Relaxed structures: GaAs0.6875P0.3125/Hg0.1875Zn0.375Cd0.125Mg0.3125S on GaAs(110)

Each layer is strained to the substrate's lattice, and an alloy is one quasirandom cell.

Bulk Hg0.1875Zn0.375Cd0.125Mg0.3125S, strained in its (110) plane (2 Cd, 3 Hg, 5 Mg, 16 S and 6 Zn atoms), relaxed in r2SCAN+rVV10:
32
Lattice="7.9917 0 0 0 11.302 0 0 0 7.8864" pbc="T T T"
S 1.996 4.429 0.989
S 5.992 4.47 1.009
Zn 4.004 5.713 1.005
Zn 7.975 5.717 1.001
S 5.856 9.754 0.988
S 2.134 9.9 1.05
Zn 4.023 11.245 0.989
Hg 7.94 11.221 1.006
S 3.957 1.371 2.836
Cd 5.983 2.849 2.928
Mg 2.053 2.911 2.931
S 7.926 7.091 2.893
Mg 2 8.394 2.929
Zn 5.962 8.392 2.942
S 0.079 1.468 3.044
S 4.038 7.031 2.963
S 1.919 9.843 4.845
S 2.078 4.347 4.93
S 5.929 4.404 4.902
Mg 0 5.686 4.909
Zn 4.009 5.701 4.913
S 6.037 9.692 4.93
Cd 4.016 11.225 4.919
Mg 7.947 11.241 4.931
S 0.093 1.442 6.84
Mg 2.052 2.913 6.932
Hg 5.983 2.867 6.926
S 4.114 6.964 6.897
Hg 2.006 8.376 6.913
Zn 5.962 8.409 6.918
S 3.942 1.347 7.014
S 7.852 7.023 6.96

A superlattice of the two layers (22 As, 4 Cd, 32 Ga, 6 Hg, 10 Mg, 10 P, 32 S and 12 Zn atoms), relaxed in r2SCAN:
128
Lattice="7.9917 0 0 0 11.302 0 0 0 31.463" pbc="T T T"
As 1.983 4.335 0.912
P 5.981 9.933 0.927
Ga 4.073 0.035 0.995
Ga 7.9 0.029 1.006
Ga 0.027 5.771 1.033
Ga 3.95 5.756 1.013
As 1.995 10.069 1.134
As 5.99 4.437 1.166
As 3.999 1.522 2.938
Ga 1.996 2.966 2.923
As 7.978 1.519 2.961
As 3.993 7.253 2.969
As 7.987 7.266 2.962
Ga 5.988 8.699 2.961
Ga 5.986 2.934 3.056
Ga 1.995 8.66 3.099
Ga 3.996 0.065 4.918
As 1.996 4.369 4.932
Ga 7.988 5.793 4.915
P 5.989 10.034 4.94
Ga 7.986 0.086 4.971
As 5.992 4.388 4.993
Ga 3.996 5.817 4.97
P 1.999 10.045 5.001
As 4.004 1.528 6.877
P 7.981 1.521 6.874
Ga 1.949 2.899 6.89
Ga 6.041 2.91 6.917
P 4.001 7.241 6.874
As 7.987 7.244 6.874
Ga 2.044 8.609 6.884
Ga 5.949 8.642 6.885
Ga 4.045 0.091 8.844
Ga 7.944 0.116 8.783
As 1.999 4.383 8.842
Ga 0.001 5.809 8.849
Ga 3.995 5.838 8.795
P 5.995 10.029 8.838
As 5.993 4.39 8.858
As 1.997 10.04 8.859
As 4.008 1.514 10.823
As 7.982 1.514 10.791
Ga 2.004 2.933 10.817
Ga 5.99 2.95 10.827
As 7.987 7.25 10.822
As 4.004 7.26 10.805
Ga 6.003 8.702 10.832
Ga 1.993 8.668 10.878
Ga -0.001 0.09 12.797
Ga 4.001 0.082 12.806
As 2.01 4.391 12.786
As 5.989 4.4 12.777
Ga 0.001 5.806 12.788
Ga 4.002 5.833 12.794
P 2.005 10.045 12.815
P 5.992 10.033 12.828
P 0.004 1.606 14.625
Ga 2.06 8.539 14.647
Ga 2.008 2.895 14.717
Ga 5.997 2.893 14.677
P 3.994 7.165 14.731
Ga 5.944 8.52 14.692
As 4.009 1.463 14.814
As 0.014 7.191 14.773
Hg 7.966 0.033 16.498
S 5.996 4.312 16.546
S 2.004 4.273 16.645
Zn 0.001 5.638 16.627
Zn 4.003 5.689 16.573
S 2.111 9.781 16.622
S 5.894 9.722 16.742
Zn 4.014 11.184 16.671
Cd 5.978 2.717 18.536
Mg 2.006 8.242 18.521
S 3.936 1.249 18.563
Mg 2.024 2.76 18.62
S 4.046 6.877 18.624
S 7.931 6.929 18.586
Zn 5.971 8.246 18.627
S 0.067 1.33 18.752
S 1.921 9.681 20.448
S 5.941 4.259 20.526
S 2.075 4.212 20.592
Mg 0.006 5.55 20.6
Zn 4.016 5.55 20.575
S 6.04 9.543 20.612
Cd 4.014 11.069 20.616
Mg 7.954 11.083 20.606
S 0.101 1.274 22.521
Hg 5.993 2.708 22.543
Hg 2.014 8.235 22.533
Mg 2.039 2.767 22.579
S 4.117 6.809 22.56
S 7.858 6.878 22.636
Zn 5.964 8.256 22.592
S 3.934 1.21 22.688
S 1.996 4.272 24.518
S 6.001 4.295 24.538
Zn 4.015 5.544 24.548
S 5.859 9.611 24.54
Zn 4.02 11.103 24.547
Zn 7.976 5.556 24.553
S 2.142 9.738 24.579
Hg 7.954 11.071 24.595
S 3.941 1.236 26.385
S 7.936 6.934 26.437
Mg 2.019 8.22 26.45
Cd 5.978 2.703 26.487
Mg 2.035 2.773 26.456
S 4.048 6.858 26.509
Zn 5.966 8.226 26.475
S 0.079 1.322 26.639
S 2.063 4.213 28.444
S 6.037 9.533 28.444
S 1.911 9.652 28.365
Cd 4.002 11.029 28.425
S 5.944 4.258 28.458
Zn 4.021 5.548 28.483
Mg 7.987 5.567 28.47
Mg 7.95 11.048 28.484
Mg 1.996 2.699 30.368
S 4.102 6.926 30.436
S 0.027 1.212 30.456
S 3.972 1.251 30.474
S 7.854 6.959 30.499
Zn 5.972 8.415 30.544
Hg 6.009 2.899 30.645
Hg 2.002 8.47 30.657
